Relaxed crystal structures

CaSn(AsO4)2 (C2/c), relaxed in r2SCAN:
{"group": "C2/c", "cell": {"a": 16.741, "b": 5.544, "c": 8.124, "beta": 120.36}, "sites": [["Ca", "4e", 0, 0.2668, 0.25], ["Sn", "4d", 0.25, 0.25, 0.5], ["As", "8f", 0.1356, 0.7533, 0.5218], ["O", "8f", 0.2336, 0.7551, 0.7369], ["O", "8f", 0.0335, 0.7445, 0.5046], ["O", "8f", 0.1437, 0.5024, 0.4069], ["O", "8f", 0.1403, 0.0097, 0.4083]]}
